Relaxed structures from a DFT study of Zr on Hf's site next to interstitial N in HfO2 (P21/c)

They can include metastable forms, forms that only their symmetry keeps from distorting, and reference structures, such as a clean host or a free molecule. Many lattices were held, and may come from another functional. Learned potentials proposed many of the starting structures, and made any amorphous part.

A supercell with the defect (31 Hf, 1 N, 64 O and 1 Zr atoms, charge +2, net moment 1 μB), relaxed in r2SCAN:
97
Lattice="1.7293 0 -10.4475 9.3624 0 5.2101 -5.1136 -10.3633 0.0068" pbc="T T T"
O -1.309 -8.757 -9.668
Hf 0.382 -2.368 -9.349
Hf -2.655 -10.079 -8.927
O -0.772 -6.079 -8.642
O 4.128 -1.208 -8.621
N 3.493 -2.403 -8.363
O 1.038 -3.853 -7.961
O 1.013 -9.058 -7.94
O 1.537 -6.549 -7.735
O 1.453 -1.257 -7.713
O -1.733 -9.507 -7.094
O 3.289 -4.474 -6.942
Hf 5.092 -5.399 -6.757
Hf -0.025 -5.398 -6.734
Hf 5.117 -0.168 -6.677
Hf 2.195 -7.987 -6.288
Zr 2.223 -2.794 -6.342
Hf 7.309 -2.815 -6.315
O 3.938 -6.951 -6.076
O -1.189 -6.909 -6.022
O 3.914 -1.659 -5.984
O 5.729 -3.924 -5.36
O 0.613 -9.111 -5.313
O 5.688 -9.097 -5.333
O 0.608 -3.928 -5.324
O 1.121 -6.435 -5.108
O 6.225 -6.446 -5.133
O 1.092 -1.237 -5.101
O 6.248 -1.249 -5.134
O -2.158 -8.652 -4.435
O 2.906 -8.605 -4.394
O 8.047 -3.464 -4.432
O 2.924 -3.433 -4.392
Hf -0.447 -7.55 -4.122
Hf 4.625 -7.517 -4.148
Hf -0.459 -2.377 -4.149
Hf 4.658 -2.376 -4.13
Hf -3.352 -10.135 -3.705
Hf 1.758 -10.147 -3.682
Hf 6.872 -4.989 -3.721
Hf 1.743 -4.942 -3.698
O -1.607 -6.048 -3.398
O 3.477 -6 -3.433
O 3.467 -0.881 -3.397
O 8.578 -0.852 -3.446
O 0.176 -9.018 -2.712
O 5.26 -8.987 -2.725
O 5.319 -3.855 -2.737
O 0.184 -3.827 -2.71
O 0.692 -6.499 -2.485
O 5.795 -6.513 -2.522
O 0.678 -1.329 -2.503
O 5.791 -1.339 -2.525
O -2.615 -9.496 -1.815
O 2.464 -9.515 -1.778
O 7.627 -4.341 -1.824
O 2.493 -4.284 -1.719
Hf 4.223 -0.2 -1.553
Hf -0.875 -5.401 -1.496
Hf 4.223 -5.403 -1.546
Hf 9.31 -0.199 -1.503
Hf 6.493 -2.82 -1.154
Hf 1.322 -7.98 -1.088
Hf 6.457 -7.98 -1.099
Hf 1.303 -2.74 -1.145
O -2.083 -6.922 -0.807
O 3.066 -6.922 -0.839
O 8.184 -1.754 -0.846
O 3.076 -1.722 -0.726
O -0.243 -9.121 -0.1
O 4.875 -9.08 -0.115
O -0.107 -3.932 -0.078
O 4.887 -3.918 -0.133
O 0.212 -6.473 0.123
O 5.382 -6.422 0.087
O 0.243 -1.247 0.111
O 5.462 -1.228 0.068
O 2.059 -8.577 0.837
O 7.155 -3.439 0.799
Hf 4.097 -2.397 0.998
Hf -1.369 -7.603 1.074
Hf 3.812 -7.54 1.065
O 2.069 -3.275 1.081
Hf 0.923 -10.097 1.522
Hf 6.051 -4.999 1.532
Hf 0.814 -5.104 1.586
O 2.65 -5.951 1.724
O 7.736 -0.845 1.777
O 4.428 -9.03 2.496
O 4.48 -3.84 2.485
O 4.926 -6.526 2.697
O 4.864 -1.304 2.664
O 1.602 -9.521 3.437
O 6.766 -4.33 3.434
Hf 8.453 -0.21 3.674
Hf 5.559 -8.002 4.111
O 7.313 -1.75 4.387

A supercell with the defect (31 Hf, 1 N, 64 O and 1 Zr atoms, charge +2, net moment 1 μB), relaxed in HSE06:
97
Lattice="1.7293 0 -10.4475 9.3624 0 5.2101 -5.1136 -10.3633 0.0068" pbc="T T T"
O -1.302 -8.769 -9.684
Hf -2.651 -10.076 -8.93
O -0.781 -6.096 -8.622
O 4.115 -1.231 -8.608
N 3.481 -2.402 -8.364
O 1.046 -3.853 -7.965
O 1.025 -9.057 -7.944
O 1.529 -6.543 -7.725
O 1.446 -1.253 -7.707
O -1.722 -9.495 -7.113
O 3.294 -4.468 -6.948
Hf 5.087 -5.402 -6.756
Hf -0.03 -5.397 -6.731
Hf 5.115 -0.167 -6.673
Hf 2.201 -7.987 -6.286
Zr 2.23 -2.794 -6.347
Hf 7.316 -2.818 -6.315
O 3.929 -6.938 -6.058
O -1.2 -6.89 -6.002
O 3.905 -1.646 -5.973
O 5.742 -3.923 -5.369
O 0.624 -9.111 -5.32
O 5.701 -9.096 -5.34
O 0.621 -3.925 -5.333
O 1.111 -6.437 -5.098
O 6.215 -6.447 -5.126
O 6.237 -1.25 -5.129
O 1.083 -1.238 -5.096
O -2.145 -8.671 -4.455
O 8.062 -3.484 -4.454
O 2.917 -8.622 -4.411
O 2.934 -3.445 -4.411
Hf -0.462 -2.378 -4.152
Hf -0.45 -7.55 -4.121
Hf 4.623 -7.517 -4.147
Hf 4.652 -2.375 -4.133
Hf 9.741 -2.366 -4.138
Hf -3.347 -10.135 -3.707
Hf 1.763 -10.148 -3.68
Hf 6.878 -4.989 -3.722
Hf 1.75 -4.939 -3.699
O -1.618 -6.069 -3.377
O 3.469 -6.014 -3.418
O 3.457 -0.897 -3.381
O 8.565 -0.873 -3.427
O 0.186 -9.021 -2.717
O 5.273 -8.988 -2.735
O 5.331 -3.856 -2.746
O 0.197 -3.827 -2.718
O 0.683 -6.498 -2.475
O 5.787 -6.51 -2.515
O 0.669 -1.33 -2.495
O 5.781 -1.336 -2.52
O -2.603 -9.48 -1.833
O 2.478 -9.496 -1.797
O 7.64 -4.321 -1.845
O 2.503 -4.268 -1.735
Hf 4.219 -0.201 -1.554
Hf -0.876 -5.404 -1.494
Hf 4.22 -5.403 -1.547
Hf 9.308 -0.201 -1.503
Hf 6.499 -2.82 -1.156
Hf 1.328 -7.981 -1.087
Hf 6.463 -7.981 -1.1
Hf 1.305 -2.739 -1.148
O -2.094 -6.907 -0.788
O 3.057 -6.904 -0.822
O 8.172 -1.736 -0.828
O 3.07 -1.713 -0.711
O -0.232 -9.12 -0.105
O 4.888 -9.078 -0.124
O -0.09 -3.935 -0.085
O 4.894 -3.911 -0.14
O 0.201 -6.477 0.134
O 5.374 -6.422 0.093
O 0.232 -1.248 0.117
O 5.457 -1.231 0.074
O 2.073 -8.597 0.818
O 7.17 -3.462 0.776
Hf 4.099 -2.399 0.996
Hf -1.375 -7.604 1.075
Hf 3.811 -7.539 1.063
O 2.069 -3.27 1.107
Hf 0.928 -10.096 1.522
Hf 6.059 -5 1.533
Hf 0.813 -5.109 1.596
O 2.64 -5.97 1.742
O 7.724 -0.864 1.796
O 4.44 -9.033 2.487
O 4.497 -3.842 2.477
O 4.917 -6.526 2.703
O 4.85 -1.302 2.666
O 1.614 -9.503 3.419
O 6.783 -4.313 3.415
Hf 8.448 -0.211 3.673
Hf 5.564 -8.003 4.11
O 7.301 -1.731 4.406

A supercell with the defect (31 Hf, 1 N, 64 O and 1 Zr atoms, charge +2, net moment 1 μB), relaxed in PBEsol:
97
Lattice="1.7293 0 -10.4475 9.3624 0 5.2101 -5.1136 -10.3633 0.0068" pbc="T T T"
O -1.308 -8.756 -9.669
Hf 0.387 -2.363 -9.35
Hf -2.657 -10.076 -8.929
O -0.773 -6.076 -8.641
O 4.121 -1.211 -8.611
N 3.499 -2.408 -8.34
O 1.041 -3.851 -7.961
O 1.016 -9.055 -7.936
O 1.534 -6.55 -7.736
O 1.457 -1.26 -7.717
O -1.73 -9.505 -7.097
O 3.288 -4.48 -6.941
Hf 5.095 -5.404 -6.756
Hf -0.022 -5.4 -6.733
Hf 5.12 -0.17 -6.675
Zr 2.231 -2.799 -6.35
Hf 2.194 -7.992 -6.288
Hf 7.308 -2.819 -6.315
O 3.935 -6.951 -6.074
O -1.19 -6.906 -6.019
O 3.91 -1.653 -5.98
O 5.731 -3.925 -5.358
O 0.615 -9.111 -5.308
O 5.688 -9.097 -5.334
O 0.613 -3.925 -5.328
O 1.121 -6.433 -5.109
O 6.225 -6.445 -5.135
O 1.095 -1.236 -5.108
O 6.247 -1.249 -5.133
O -2.154 -8.653 -4.437
O 2.909 -8.607 -4.396
O 8.051 -3.465 -4.435
O 2.93 -3.434 -4.403
Hf -0.454 -2.372 -4.153
Hf -0.444 -7.544 -4.121
Hf 4.628 -7.513 -4.147
Hf 4.66 -2.37 -4.13
Hf -3.353 -10.131 -3.708
Hf 1.757 -10.142 -3.68
Hf 6.87 -4.983 -3.722
Hf 1.743 -4.934 -3.702
O -1.61 -6.048 -3.395
O 3.475 -6 -3.432
O 3.464 -0.884 -3.394
O 8.578 -0.853 -3.442
O 0.176 -9.018 -2.708
O 5.261 -8.987 -2.724
O 5.32 -3.854 -2.735
O 0.184 -3.827 -2.712
O 0.692 -6.5 -2.487
O 5.795 -6.513 -2.524
O 0.677 -1.331 -2.509
O 5.79 -1.339 -2.524
O -2.613 -9.498 -1.815
O 2.469 -9.513 -1.781
O 7.63 -4.339 -1.826
O 2.497 -4.279 -1.728
Hf -0.873 -5.407 -1.497
Hf 4.224 -5.407 -1.546
Hf 4.223 -0.207 -1.549
Hf 9.314 -0.204 -1.503
Hf 6.49 -2.824 -1.152
Hf 1.319 -7.985 -1.089
Hf 6.457 -7.984 -1.1
Hf 1.298 -2.744 -1.149
O -2.086 -6.922 -0.806
O 3.061 -6.919 -0.836
O 8.179 -1.751 -0.844
O 3.07 -1.724 -0.719
O -0.243 -9.122 -0.098
O 4.877 -9.08 -0.115
O -0.102 -3.935 -0.078
O 4.886 -3.919 -0.13
O 0.211 -6.475 0.121
O 5.381 -6.42 0.084
O 0.245 -1.246 0.107
O 5.46 -1.227 0.068
O 2.063 -8.578 0.834
O 7.158 -3.44 0.796
Hf 4.094 -2.396 1.001
Hf -1.369 -7.599 1.075
Hf 3.815 -7.536 1.064
O 2.059 -3.273 1.097
Hf 0.922 -10.093 1.523
Hf 6.048 -4.993 1.531
Hf 0.811 -5.105 1.588
O 2.649 -5.952 1.727
O 7.733 -0.847 1.779
O 4.43 -9.03 2.494
O 4.48 -3.841 2.488
O 4.925 -6.527 2.695
O 4.861 -1.303 2.667
O 1.606 -9.52 3.435
O 6.769 -4.328 3.431
Hf 8.456 -0.215 3.673
Hf 5.557 -8.007 4.111
O 7.311 -1.749 4.39

A supercell with the defect (31 Hf, 1 N, 64 O and 1 Zr atoms, charge +2, net moment 1 μB), relaxed in RPBE:
97
Lattice="1.7293 0 -10.4475 9.3624 0 5.2101 -5.1136 -10.3633 0.0068" pbc="T T T"
O -1.322 -8.742 -9.642
Hf 0.387 -2.37 -9.351
Hf -2.663 -10.081 -8.922
O -0.75 -6.044 -8.679
O 4.139 -1.197 -8.631
N 3.509 -2.407 -8.35
O 1.028 -3.85 -7.952
O 0.995 -9.057 -7.933
O 1.547 -6.56 -7.745
O 1.461 -1.267 -7.715
O -1.752 -9.53 -7.068
O 3.269 -4.494 -6.91
Hf 5.093 -5.395 -6.76
Hf -0.019 -5.398 -6.736
Hf 5.117 -0.171 -6.677
Hf 2.191 -7.989 -6.289
Zr 2.22 -2.793 -6.337
Hf 7.306 -2.811 -6.316
O 3.958 -6.983 -6.113
O -1.165 -6.943 -6.057
O 3.918 -1.674 -5.992
O 5.713 -3.925 -5.352
O 0.599 -9.115 -5.301
O 5.67 -9.1 -5.325
O 0.596 -3.929 -5.319
O 1.135 -6.429 -5.119
O 6.24 -6.442 -5.143
O 1.108 -1.236 -5.113
O 6.262 -1.247 -5.141
O -2.179 -8.617 -4.401
O 2.881 -8.568 -4.36
O 2.902 -3.402 -4.364
O 8.022 -3.425 -4.395
Hf 4.627 -7.517 -4.15
Hf -0.456 -2.376 -4.151
Hf -0.443 -7.547 -4.124
Hf 4.66 -2.376 -4.129
Hf -3.356 -10.135 -3.704
Hf 1.755 -10.147 -3.681
Hf 6.868 -4.987 -3.723
Hf 1.739 -4.941 -3.7
O 3.498 -5.968 -3.468
O 8.607 -0.809 -3.486
O -1.582 -6.006 -3.434
O 3.486 -0.851 -3.423
O 0.161 -9.012 -2.703
O 5.242 -8.985 -2.714
O 5.304 -3.854 -2.729
O 0.166 -3.824 -2.702
O 0.707 -6.502 -2.494
O 5.81 -6.52 -2.533
O 0.691 -1.333 -2.517
O 5.805 -1.344 -2.534
O -2.638 -9.529 -1.784
O 7.602 -4.38 -1.787
O 2.436 -9.554 -1.74
O 2.476 -4.311 -1.696
Hf 4.225 -0.2 -1.553
Hf -0.873 -5.398 -1.497
Hf 4.224 -5.405 -1.549
Hf 9.311 -0.199 -1.501
Hf 6.491 -2.822 -1.155
Hf 1.317 -7.979 -1.088
Hf 6.454 -7.98 -1.097
Hf 1.302 -2.742 -1.148
O 3.085 -6.956 -0.872
O 8.208 -1.792 -0.883
O -2.062 -6.954 -0.843
O 3.088 -1.742 -0.747
O -0.257 -9.124 -0.091
O 4.859 -9.085 -0.104
O -0.121 -3.93 -0.067
O 4.879 -3.929 -0.13
O 0.225 -6.467 0.112
O 5.395 -6.419 0.077
O 0.26 -1.242 0.101
O 5.476 -1.22 0.057
O 7.126 -3.396 0.837
O 2.032 -8.533 0.877
Hf 4.106 -2.398 0.995
Hf -1.367 -7.603 1.072
Hf 3.812 -7.538 1.066
O 2.071 -3.279 1.082
Hf 0.922 -10.095 1.524
Hf 6.046 -4.998 1.532
Hf 0.815 -5.103 1.584
O 2.672 -5.912 1.692
O 7.762 -0.805 1.741
O 4.412 -9.024 2.504
O 4.466 -3.836 2.495
O 4.938 -6.528 2.687
O 4.883 -1.304 2.66
O 1.577 -9.561 3.475
O 6.741 -4.366 3.47
Hf 8.457 -0.211 3.675
Hf 5.554 -8.003 4.112
O 7.341 -1.791 4.35
